Relaxed structures: P6/mmm TiB2(0001) on P63/mmc Mg(0001)

13 cells of TiB2(0001) on 12 of Mg(0001), with [2-750] along [1-100]; the film is strained by −0.3% and −0.3% in the plane and +0.2% along its normal. The learned potential PET-MAD placed the film on the substrate, for up to three pairs of terminations. DFT then relaxed up to 6 Å on each side of the interface, with the rest of the substrate held and the rest of the film rigid, and the same atoms of each slab alone.

The interface (104 B, 60 Mg and 52 Ti atoms), relaxed in r2SCAN+rVV10:
216
Lattice="0 10.8834 0 -9.4253 -5.4417 0 0 0 38.4" pbc="T T F"
Mg -7.854 -4.534 7.549
Mg -6.283 -1.814 7.549
Mg -3.142 -1.814 7.549
Mg -7.854 0.907 7.549
Mg -4.713 0.907 7.549
Mg -1.571 0.907 7.549
Mg -6.283 3.628 7.549
Mg -3.142 3.628 7.549
Mg 0 3.628 7.549
Mg -4.713 6.349 7.549
Mg -1.571 6.349 7.549
Mg 0 9.07 7.549
Mg -9.424 -3.629 10.165
Mg -7.853 -0.908 10.165
Mg -4.711 -0.908 10.165
Mg -9.424 1.813 10.165
Mg -6.282 1.813 10.165
Mg -3.14 1.813 10.165
Mg -7.853 4.534 10.165
Mg -4.711 4.534 10.165
Mg -1.57 4.534 10.165
Mg -6.282 7.255 10.165
Mg -3.14 7.255 10.165
Mg -1.57 9.975 10.165
Mg -7.854 -4.535 12.762
Mg -6.284 -1.814 12.762
Mg -3.142 -1.814 12.762
Mg -7.854 0.907 12.762
Mg -4.713 0.907 12.762
Mg -1.571 0.907 12.762
Mg -6.284 3.628 12.762
Mg -3.142 3.628 12.762
Mg 0 3.628 12.762
Mg -4.713 6.349 12.762
Mg -1.571 6.349 12.762
Mg 0 9.069 12.762
Mg -6.393 -3.562 15.275
Mg -7.867 -0.899 15.301
Mg -4.72 -0.899 15.319
Mg -9.33 1.762 15.276
Mg -3.15 1.82 15.301
Mg -0.113 1.769 15.275
Mg -6.195 1.874 15.275
Mg -1.581 4.542 15.325
Mg -4.724 4.663 15.277
Mg -3.152 7.264 15.298
Mg -1.582 9.868 15.272
Mg -7.862 4.542 15.761
Mg -6.41 -1.332 17.938
Mg -9.326 -0.465 17.938
Mg -4.263 0.78 17.938
Mg -2.052 2.872 17.938
Mg -2.802 5.786 17.937
Mg -3.507 8.746 17.936
Mg -8.516 -3.471 17.975
Mg -1.253 -0.019 17.974
Mg -7.222 1.678 17.975
Mg -5.063 3.672 17.975
Mg -5.709 6.535 17.974
Mg -0.6 7.997 17.974
B -9.064 -5.087 19.713
B -6.898 -2.999 19.698
B -5.208 -2.576 19.691
B -8.108 -1.735 19.688
B -4.727 -0.896 19.682
B -3.031 -0.473 19.692
B -7.629 -0.057 19.687
B -5.94 0.361 19.692
B -8.839 1.207 19.697
B -2.549 1.197 19.69
B -0.85 1.615 19.699
B -5.462 2.035 19.7
B -3.763 2.452 19.689
B -8.354 2.885 19.714
B -6.673 3.295 19.715
B -0.371 3.288 19.691
B -3.28 4.123 19.692
B -1.585 4.546 19.681
B -6.188 4.955 19.714
B -4.492 5.374 19.7
B -7.383 6.206 19.715
B -1.103 6.225 19.689
B -4.003 7.054 19.688
B -2.309 7.478 19.687
B -1.821 9.159 19.699
B -0.124 9.579 19.713
Ti -8.593 -3.407 21.298
Ti -6.418 -1.313 21.29
Ti -9.319 -0.478 21.29
Ti -1.344 -0.058 21.298
Ti -4.242 0.777 21.291
Ti -7.144 1.615 21.298
Ti -2.069 2.872 21.291
Ti -4.967 3.707 21.299
Ti -7.868 4.545 21.291
Ti -2.792 5.801 21.29
Ti -5.692 6.638 21.298
Ti -0.62 7.894 21.297
Ti -3.52 8.731 21.29
B -9.077 -5.082 22.9
B -6.901 -2.988 22.899
B -5.209 -2.57 22.9
B -8.11 -1.733 22.9
B -4.727 -0.896 22.899
B -3.035 -0.478 22.9
B -7.627 -0.059 22.9
B -5.935 0.359 22.9
B -8.836 1.196 22.898
B -2.552 1.197 22.9
B -0.86 1.616 22.899
B -5.451 2.033 22.899
B -3.759 2.452 22.9
B -8.352 2.871 22.9
B -6.66 3.289 22.9
B -0.377 3.291 22.9
B -3.276 4.127 22.9
B -1.585 4.546 22.899
B -6.177 4.964 22.901
B -4.484 5.383 22.899
B -7.385 6.22 22.901
B -1.102 6.22 22.899
B -4.001 7.058 22.9
B -2.31 7.475 22.899
B -1.828 9.15 22.899
B -0.135 9.569 22.901
Ti -8.593 -3.408 24.502
Ti -6.418 -1.315 24.502
Ti -9.318 -0.478 24.502
Ti -1.343 -0.059 24.502
Ti -4.243 0.778 24.502
Ti -7.143 1.615 24.502
Ti -2.068 2.871 24.502
Ti -4.968 3.708 24.502
Ti -7.868 4.545 24.502
Ti -2.793 5.801 24.502
Ti -5.693 6.639 24.502
Ti -0.618 7.894 24.502
Ti -3.518 8.731 24.502
B -9.077 -5.082 26.114
B -6.902 -2.989 26.114
B -5.21 -2.571 26.114
B -8.11 -1.733 26.114
B -4.727 -0.896 26.114
B -3.035 -0.478 26.114
B -7.627 -0.059 26.114
B -5.935 0.36 26.114
B -8.835 1.197 26.114
B -2.551 1.197 26.114
B -0.86 1.615 26.114
B -5.452 2.034 26.114
B -3.76 2.453 26.114
B -8.352 2.871 26.114
B -6.66 3.29 26.114
B -0.376 3.29 26.114
B -3.276 4.127 26.114
B -1.585 4.546 26.114
B -6.177 4.964 26.114
B -4.485 5.383 26.114
B -7.385 6.22 26.114
B -1.101 6.22 26.114
B -4.002 7.057 26.114
B -2.31 7.476 26.114
B -1.827 9.15 26.114
B -0.135 9.569 26.114
Ti -8.594 -3.408 27.708
Ti -6.419 -1.315 27.708
Ti -9.319 -0.478 27.708
Ti -1.344 -0.059 27.708
Ti -4.244 0.778 27.708
Ti -7.144 1.615 27.708
Ti -2.069 2.871 27.708
Ti -4.969 3.708 27.708
Ti -7.869 4.545 27.708
Ti -2.794 5.801 27.708
Ti -5.694 6.638 27.708
Ti -0.619 7.894 27.708
Ti -3.519 8.731 27.708
B -9.079 -5.083 29.336
B -6.904 -2.99 29.336
B -5.213 -2.572 29.336
B -8.113 -1.735 29.336
B -4.729 -0.897 29.336
B -3.038 -0.479 29.336
B -7.629 -0.06 29.336
B -5.938 0.358 29.336
B -8.838 1.196 29.336
B -2.554 1.196 29.336
B -0.863 1.614 29.336
B -5.454 2.033 29.336
B -3.763 2.451 29.336
B -8.354 2.87 29.336
B -6.663 3.288 29.336
B -0.379 3.289 29.336
B -3.279 4.126 29.336
B -1.588 4.544 29.336
B -6.179 4.963 29.336
B -4.488 5.381 29.336
B -7.388 6.219 29.336
B -1.104 6.219 29.336
B -4.004 7.056 29.336
B -2.313 7.474 29.336
B -1.829 9.149 29.336
B -0.138 9.567 29.336
Ti -8.596 -3.408 30.913
Ti -6.421 -1.315 30.913
Ti -9.321 -0.478 30.913
Ti -1.345 -0.06 30.913
Ti -4.246 0.778 30.913
Ti -7.146 1.615 30.913
Ti -2.071 2.871 30.913
Ti -4.971 3.708 30.913
Ti -7.871 4.545 30.913
Ti -2.796 5.801 30.913
Ti -5.696 6.638 30.913
Ti -0.621 7.894 30.913
Ti -3.521 8.731 30.913

The strained slab of P6/mmm TiB2(0001) alone (104 B and 52 Ti atoms), relaxed in r2SCAN+rVV10:
156
Lattice="0 10.8834 0 -9.4253 -5.4417 0 0 0 25.6" pbc="T T F"
B -9.075 -5.081 7.205
B -6.9 -2.989 7.205
B -5.208 -2.569 7.205
B -8.109 -1.732 7.205
B -4.725 -0.895 7.205
B -3.033 -0.476 7.205
B -7.625 -0.058 7.205
B -5.933 0.362 7.205
B -8.833 1.198 7.205
B -2.55 1.198 7.205
B -0.858 1.617 7.205
B -5.45 2.035 7.205
B -3.758 2.454 7.205
B -8.35 2.872 7.205
B -6.659 3.292 7.205
B -0.375 3.291 7.205
B -3.275 4.128 7.205
B -1.583 4.547 7.205
B -6.175 4.965 7.205
B -4.483 5.385 7.205
B -7.383 6.222 7.205
B -1.099 6.221 7.205
B -4 7.058 7.205
B -2.308 7.477 7.205
B -1.824 9.151 7.205
B -0.133 9.571 7.205
Ti -8.591 -3.406 8.706
Ti -6.416 -1.313 8.706
Ti -9.316 -0.476 8.706
Ti -1.341 -0.058 8.706
Ti -4.241 0.78 8.706
Ti -7.141 1.617 8.706
Ti -2.066 2.872 8.706
Ti -4.966 3.71 8.706
Ti -7.867 4.547 8.706
Ti -2.791 5.803 8.706
Ti -5.691 6.64 8.706
Ti -0.616 7.896 8.706
Ti -3.516 8.733 8.706
B -9.075 -5.081 10.354
B -6.9 -2.989 10.354
B -5.207 -2.568 10.354
B -8.108 -1.731 10.354
B -4.725 -0.896 10.354
B -3.033 -0.475 10.354
B -7.625 -0.058 10.354
B -5.932 0.362 10.354
B -8.833 1.199 10.354
B -2.55 1.197 10.354
B -0.857 1.618 10.354
B -5.45 2.035 10.354
B -3.757 2.455 10.354
B -8.35 2.872 10.354
B -6.658 3.292 10.354
B -0.375 3.29 10.354
B -3.275 4.128 10.354
B -1.582 4.548 10.354
B -6.175 4.965 10.354
B -4.482 5.385 10.354
B -7.383 6.222 10.354
B -1.1 6.221 10.354
B -4 7.058 10.354
B -2.307 7.478 10.354
B -1.825 9.151 10.354
B -0.132 9.571 10.354
Ti -8.591 -3.406 11.966
Ti -6.416 -1.313 11.966
Ti -9.316 -0.476 11.966
Ti -1.341 -0.057 11.966
Ti -4.241 0.78 11.966
Ti -7.141 1.617 11.966
Ti -2.066 2.873 11.966
Ti -4.966 3.71 11.966
Ti -7.866 4.547 11.966
Ti -2.791 5.803 11.966
Ti -5.691 6.64 11.966
Ti -0.616 7.896 11.966
Ti -3.516 8.733 11.966
B -9.075 -5.08 13.578
B -6.9 -2.988 13.578
B -5.208 -2.569 13.578
B -8.108 -1.732 13.578
B -4.725 -0.895 13.578
B -3.033 -0.476 13.578
B -7.625 -0.057 13.578
B -5.933 0.361 13.578
B -8.833 1.198 13.578
B -2.55 1.198 13.578
B -0.858 1.617 13.578
B -5.45 2.036 13.578
B -3.758 2.454 13.578
B -8.35 2.873 13.578
B -6.658 3.291 13.578
B -0.374 3.291 13.578
B -3.275 4.128 13.578
B -1.583 4.547 13.578
B -6.175 4.966 13.578
B -4.483 5.384 13.578
B -7.383 6.221 13.578
B -1.099 6.221 13.578
B -3.999 7.059 13.578
B -2.308 7.477 13.578
B -1.825 9.152 13.578
B -0.133 9.57 13.578
Ti -8.592 -3.406 15.172
Ti -6.417 -1.314 15.172
Ti -9.317 -0.476 15.172
Ti -1.342 -0.058 15.172
Ti -4.242 0.779 15.172
Ti -7.142 1.617 15.172
Ti -2.067 2.872 15.172
Ti -4.967 3.71 15.172
Ti -7.867 4.547 15.172
Ti -2.792 5.803 15.172
Ti -5.692 6.64 15.172
Ti -0.617 7.896 15.172
Ti -3.517 8.733 15.172
B -9.077 -5.082 16.8
B -6.902 -2.989 16.8
B -5.211 -2.57 16.8
B -8.111 -1.733 16.8
B -4.727 -0.896 16.8
B -3.036 -0.477 16.8
B -7.627 -0.058 16.8
B -5.936 0.36 16.8
B -8.836 1.197 16.8
B -2.552 1.197 16.8
B -0.861 1.616 16.8
B -5.452 2.035 16.8
B -3.761 2.453 16.8
B -8.352 2.872 16.8
B -6.661 3.29 16.8
B -0.377 3.29 16.8
B -3.277 4.128 16.8
B -1.586 4.546 16.8
B -6.177 4.965 16.8
B -4.486 5.383 16.8
B -7.386 6.22 16.8
B -1.102 6.22 16.8
B -4.002 7.058 16.8
B -2.311 7.476 16.8
B -1.827 9.151 16.8
B -0.136 9.569 16.8
Ti -8.594 -3.407 18.376
Ti -6.419 -1.314 18.376
Ti -9.319 -0.477 18.376
Ti -1.344 -0.058 18.376
Ti -4.244 0.779 18.376
Ti -7.144 1.616 18.376
Ti -2.068 2.872 18.376
Ti -4.969 3.709 18.376
Ti -7.869 4.546 18.376
Ti -2.793 5.802 18.376
Ti -5.694 6.639 18.376
Ti -0.619 7.895 18.376
Ti -3.518 8.732 18.376

The interface (104 B, 60 Mg and 52 Ti atoms), relaxed in r2SCAN+rVV10:
216
Lattice="0 10.8834 0 -9.4253 -5.4417 0 0 0 38.4" pbc="T T F"
Mg -7.854 -4.534 7.19
Mg -6.283 -1.814 7.19
Mg -3.142 -1.814 7.19
Mg -7.854 0.907 7.19
Mg -4.713 0.907 7.19
Mg -1.571 0.907 7.19
Mg -6.283 3.628 7.19
Mg -3.142 3.628 7.19
Mg 0 3.628 7.19
Mg -4.713 6.349 7.19
Mg -1.571 6.349 7.19
Mg 0 9.07 7.19
Mg -9.424 -3.629 9.806
Mg -7.853 -0.908 9.806
Mg -4.711 -0.908 9.806
Mg -9.424 1.813 9.806
Mg -6.282 1.813 9.806
Mg -3.14 1.813 9.806
Mg -7.853 4.534 9.806
Mg -4.711 4.534 9.806
Mg -1.57 4.534 9.806
Mg -6.282 7.255 9.806
Mg -3.14 7.255 9.806
Mg -1.57 9.975 9.806
Mg -7.854 -4.535 12.403
Mg -6.284 -1.814 12.403
Mg -3.142 -1.814 12.403
Mg -7.854 0.907 12.403
Mg -4.713 0.907 12.403
Mg -1.571 0.907 12.403
Mg -6.284 3.628 12.403
Mg -3.142 3.628 12.403
Mg 0 3.628 12.403
Mg -4.713 6.349 12.403
Mg -1.571 6.349 12.403
Mg 0 9.069 12.403
Mg -1.574 -0.905 14.946
Mg -3.221 1.827 14.94
Mg -7.819 4.591 14.941
Mg -3.125 7.206 14.937
Mg -6.258 -3.608 14.973
Mg -7.857 -0.887 15.011
Mg -4.717 -0.914 14.976
Mg -9.411 1.833 14.979
Mg -6.309 1.848 14.974
Mg -0.034 1.831 14.986
Mg -4.726 4.543 14.952
Mg -1.6 4.521 14.98
Mg -1.864 0.922 17.473
Mg -9.252 3.866 17.486
Mg -3.004 8.821 17.481
Mg -7.882 -4.336 17.555
Mg -6.253 -1.885 17.577
Mg -4.864 0.786 17.554
Mg -7.785 0.973 17.583
Mg -3.279 3.586 17.57
Mg -6.255 3.748 17.571
Mg -0.088 3.682 17.587
Mg -4.613 6.268 17.566
Mg -1.383 6.309 17.558
Ti -8.333 -2.579 20.117
Ti -3.311 -1.25 20.136
Ti -6.191 -0.436 20.111
Ti -9.114 0.349 20.112
Ti -1.058 0.775 20.139
Ti -3.97 1.661 20.113
Ti -6.921 2.436 20.105
Ti -1.811 3.726 20.106
Ti -4.743 4.552 20.101
Ti -7.636 5.328 20.116
Ti -2.616 6.665 20.112
Ti -5.484 7.494 20.1
Ti -0.433 8.697 20.139
B -7.88 -0.889 21.648
B -5.218 2.88 21.646
B -3.052 4.976 21.644
B -5.951 5.802 21.646
B -8.836 -4.248 21.659
B -7.151 -3.827 21.652
B -6.672 -2.141 21.654
B -4.987 -1.714 21.652
B -1.6 -0.888 21.66
B -4.498 -0.035 21.657
B -2.797 0.379 21.659
B -7.402 0.785 21.655
B -5.703 1.212 21.651
B -8.616 2.029 21.653
B -2.308 2.049 21.652
B -0.616 2.458 21.655
B -3.523 3.304 21.651
B -8.128 3.698 21.654
B -6.431 4.123 21.653
B -0.144 4.132 21.655
B -9.327 4.956 21.661
B -1.364 5.389 21.651
B -4.266 6.231 21.651
B -0.889 7.058 21.657
B -3.788 7.912 21.651
B -2.098 8.323 21.659
Ti -8.361 -2.564 23.272
Ti -3.294 -1.303 23.272
Ti -6.191 -0.467 23.271
Ti -9.093 0.364 23.271
Ti -1.11 0.786 23.272
Ti -4.012 1.629 23.271
Ti -6.915 2.457 23.27
Ti -1.838 3.718 23.27
Ti -4.74 4.553 23.269
Ti -7.637 5.384 23.272
Ti -2.572 6.646 23.271
Ti -5.467 7.483 23.269
Ti -0.393 8.733 23.273
B -8.848 -4.238 24.882
B -7.157 -3.819 24.882
B -6.673 -2.145 24.882
B -4.982 -1.726 24.882
B -7.882 -0.889 24.882
B -1.598 -0.889 24.882
B -4.498 -0.052 24.882
B -2.807 0.367 24.882
B -7.398 0.785 24.882
B -5.707 1.204 24.882
B -8.607 2.041 24.882
B -2.323 2.041 24.882
B -0.631 2.46 24.882
B -5.223 2.878 24.882
B -3.532 3.297 24.882
B -8.123 3.715 24.882
B -6.432 4.134 24.882
B -0.148 4.134 24.882
B -9.332 4.971 24.882
B -3.048 4.971 24.882
B -1.356 5.39 24.882
B -5.948 5.808 24.882
B -4.257 6.227 24.882
B -0.873 7.064 24.882
B -3.773 7.901 24.882
B -2.082 8.32 24.882
Ti -8.365 -2.563 26.494
Ti -3.29 -1.308 26.494
Ti -6.19 -0.471 26.494
Ti -9.09 0.367 26.494
Ti -1.115 0.785 26.494
Ti -4.015 1.623 26.494
Ti -6.915 2.46 26.494
Ti -1.84 3.715 26.494
Ti -4.74 4.553 26.494
Ti -7.64 5.39 26.494
Ti -2.565 6.646 26.494
Ti -5.465 7.483 26.494
Ti -0.39 8.739 26.494
B -8.849 -4.239 28.096
B -7.157 -3.82 28.095
B -6.674 -2.146 28.096
B -4.982 -1.727 28.095
B -7.882 -0.89 28.095
B -1.599 -0.89 28.096
B -4.499 -0.053 28.096
B -2.807 0.366 28.095
B -7.399 0.784 28.096
B -5.707 1.203 28.095
B -8.607 2.04 28.095
B -2.324 2.04 28.096
B -0.632 2.459 28.095
B -5.224 2.877 28.096
B -3.532 3.296 28.095
B -8.124 3.715 28.096
B -6.432 4.133 28.095
B -0.149 4.133 28.096
B -9.332 4.97 28.095
B -3.049 4.97 28.096
B -1.357 5.389 28.095
B -5.949 5.808 28.096
B -4.257 6.226 28.095
B -0.874 7.063 28.096
B -3.774 7.901 28.096
B -2.082 8.319 28.095
Ti -8.367 -2.566 29.734
Ti -3.292 -1.31 29.734
Ti -6.192 -0.473 29.734
Ti -9.092 0.364 29.734
Ti -1.117 0.783 29.734
Ti -4.017 1.62 29.734
Ti -6.917 2.457 29.734
Ti -1.842 3.713 29.734
Ti -4.742 4.55 29.734
Ti -7.642 5.387 29.734
Ti -2.567 6.643 29.734
Ti -5.467 7.48 29.734
Ti -0.392 8.736 29.734
B -8.851 -4.24 31.235
B -7.158 -3.823 31.234
B -6.676 -2.147 31.235
B -4.983 -1.73 31.234
B -7.883 -0.893 31.234
B -1.601 -0.891 31.235
B -4.501 -0.054 31.235
B -2.808 0.363 31.234
B -7.401 0.783 31.235
B -5.708 1.2 31.234
B -8.608 2.038 31.234
B -2.326 2.039 31.235
B -0.633 2.456 31.234
B -5.226 2.877 31.235
B -3.533 3.293 31.234
B -8.126 3.714 31.235
B -6.433 4.131 31.234
B -0.151 4.132 31.235
B -9.333 4.968 31.234
B -3.051 4.969 31.235
B -1.358 5.386 31.234
B -5.951 5.807 31.235
B -4.258 6.223 31.234
B -0.876 7.062 31.235
B -3.776 7.9 31.235
B -2.083 8.316 31.234

The strained slab of P6/mmm TiB2(0001) alone (104 B and 52 Ti atoms), relaxed in r2SCAN+rVV10:
156
Lattice="0 10.8834 0 -9.4253 -5.4417 0 0 0 25.6" pbc="T T F"
Ti -8.365 -2.561 7.256
Ti -3.289 -1.305 7.256
Ti -6.189 -0.468 7.256
Ti -9.089 0.369 7.256
Ti -1.114 0.788 7.256
Ti -4.014 1.625 7.256
Ti -6.914 2.462 7.256
Ti -1.839 3.718 7.256
Ti -4.739 4.555 7.256
Ti -7.639 5.393 7.256
Ti -2.564 6.648 7.256
Ti -5.464 7.485 7.256
Ti -0.389 8.741 7.256
B -8.848 -4.236 8.794
B -7.155 -3.816 8.794
B -6.673 -2.143 8.794
B -4.98 -1.723 8.794
B -7.88 -0.886 8.794
B -1.598 -0.887 8.794
B -4.498 -0.05 8.794
B -2.805 0.37 8.794
B -7.399 0.787 8.794
B -5.705 1.207 8.794
B -8.606 2.044 8.794
B -2.323 2.043 8.794
B -0.63 2.463 8.794
B -5.223 2.88 8.794
B -3.53 3.3 8.794
B -8.123 3.718 8.794
B -6.43 4.137 8.794
B -0.148 4.136 8.794
B -9.331 4.974 8.794
B -3.048 4.973 8.794
B -1.355 5.393 8.794
B -5.949 5.811 8.794
B -4.255 6.23 8.794
B -0.873 7.066 8.794
B -3.773 7.904 8.794
B -2.08 8.323 8.794
Ti -8.364 -2.561 10.414
Ti -3.289 -1.305 10.414
Ti -6.189 -0.468 10.414
Ti -9.089 0.369 10.414
Ti -1.114 0.788 10.414
Ti -4.014 1.625 10.414
Ti -6.914 2.462 10.414
Ti -1.839 3.718 10.414
Ti -4.739 4.555 10.414
Ti -7.639 5.393 10.414
Ti -2.564 6.648 10.414
Ti -5.464 7.486 10.414
Ti -0.389 8.741 10.414
B -8.848 -4.235 12.023
B -7.156 -3.817 12.023
B -6.673 -2.142 12.023
B -4.981 -1.724 12.023
B -7.881 -0.886 12.023
B -1.598 -0.886 12.023
B -4.498 -0.049 12.023
B -2.806 0.369 12.023
B -7.398 0.788 12.023
B -5.706 1.207 12.023
B -8.606 2.044 12.023
B -2.323 2.044 12.023
B -0.631 2.462 12.023
B -5.223 2.881 12.023
B -3.531 3.3 12.023
B -8.123 3.718 12.023
B -6.431 4.137 12.023
B -0.147 4.137 12.023
B -9.331 4.974 12.023
B -3.048 4.974 12.023
B -1.356 5.393 12.023
B -5.948 5.811 12.023
B -4.256 6.23 12.023
B -0.873 7.067 12.023
B -3.773 7.904 12.023
B -2.081 8.323 12.023
Ti -8.364 -2.561 13.635
Ti -3.289 -1.305 13.635
Ti -6.189 -0.468 13.635
Ti -9.089 0.369 13.635
Ti -1.114 0.788 13.635
Ti -4.014 1.625 13.635
Ti -6.914 2.462 13.635
Ti -1.839 3.718 13.635
Ti -4.739 4.555 13.635
Ti -7.639 5.393 13.635
Ti -2.564 6.648 13.635
Ti -5.464 7.486 13.635
Ti -0.389 8.741 13.635
B -8.848 -4.236 15.237
B -7.156 -3.818 15.236
B -6.673 -2.143 15.237
B -4.981 -1.725 15.236
B -7.881 -0.887 15.236
B -1.598 -0.887 15.237
B -4.498 -0.05 15.237
B -2.806 0.368 15.236
B -7.398 0.787 15.237
B -5.706 1.206 15.236
B -8.607 2.043 15.236
B -2.323 2.043 15.237
B -0.631 2.461 15.236
B -5.223 2.88 15.237
B -3.531 3.299 15.236
B -8.123 3.717 15.237
B -6.431 4.136 15.236
B -0.148 4.136 15.237
B -9.332 4.973 15.236
B -3.048 4.973 15.237
B -1.356 5.392 15.236
B -5.948 5.81 15.237
B -4.256 6.229 15.236
B -0.873 7.066 15.237
B -3.773 7.903 15.237
B -2.081 8.322 15.236
Ti -8.366 -2.563 16.875
Ti -3.291 -1.308 16.875
Ti -6.191 -0.47 16.875
Ti -9.091 0.367 16.875
Ti -1.116 0.785 16.875
Ti -4.016 1.623 16.875
Ti -6.916 2.46 16.875
Ti -1.841 3.716 16.875
Ti -4.741 4.553 16.875
Ti -7.641 5.39 16.875
Ti -2.566 6.646 16.875
Ti -5.466 7.483 16.875
Ti -0.391 8.739 16.875
B -8.851 -4.237 18.376
B -7.158 -3.82 18.375
B -6.676 -2.144 18.376
B -4.983 -1.727 18.375
B -7.883 -0.89 18.375
B -1.6 -0.888 18.376
B -4.501 -0.051 18.376
B -2.808 0.366 18.375
B -7.401 0.786 18.376
B -5.708 1.203 18.375
B -8.608 2.04 18.375
B -2.325 2.042 18.376
B -0.632 2.459 18.375
B -5.226 2.879 18.376
B -3.532 3.296 18.375
B -8.126 3.716 18.376
B -6.433 4.133 18.375
B -0.15 4.135 18.376
B -9.333 4.97 18.375
B -3.05 4.972 18.376
B -1.357 5.389 18.375
B -5.951 5.809 18.376
B -4.258 6.226 18.375
B -0.875 7.065 18.376
B -3.776 7.902 18.376
B -2.083 8.319 18.375
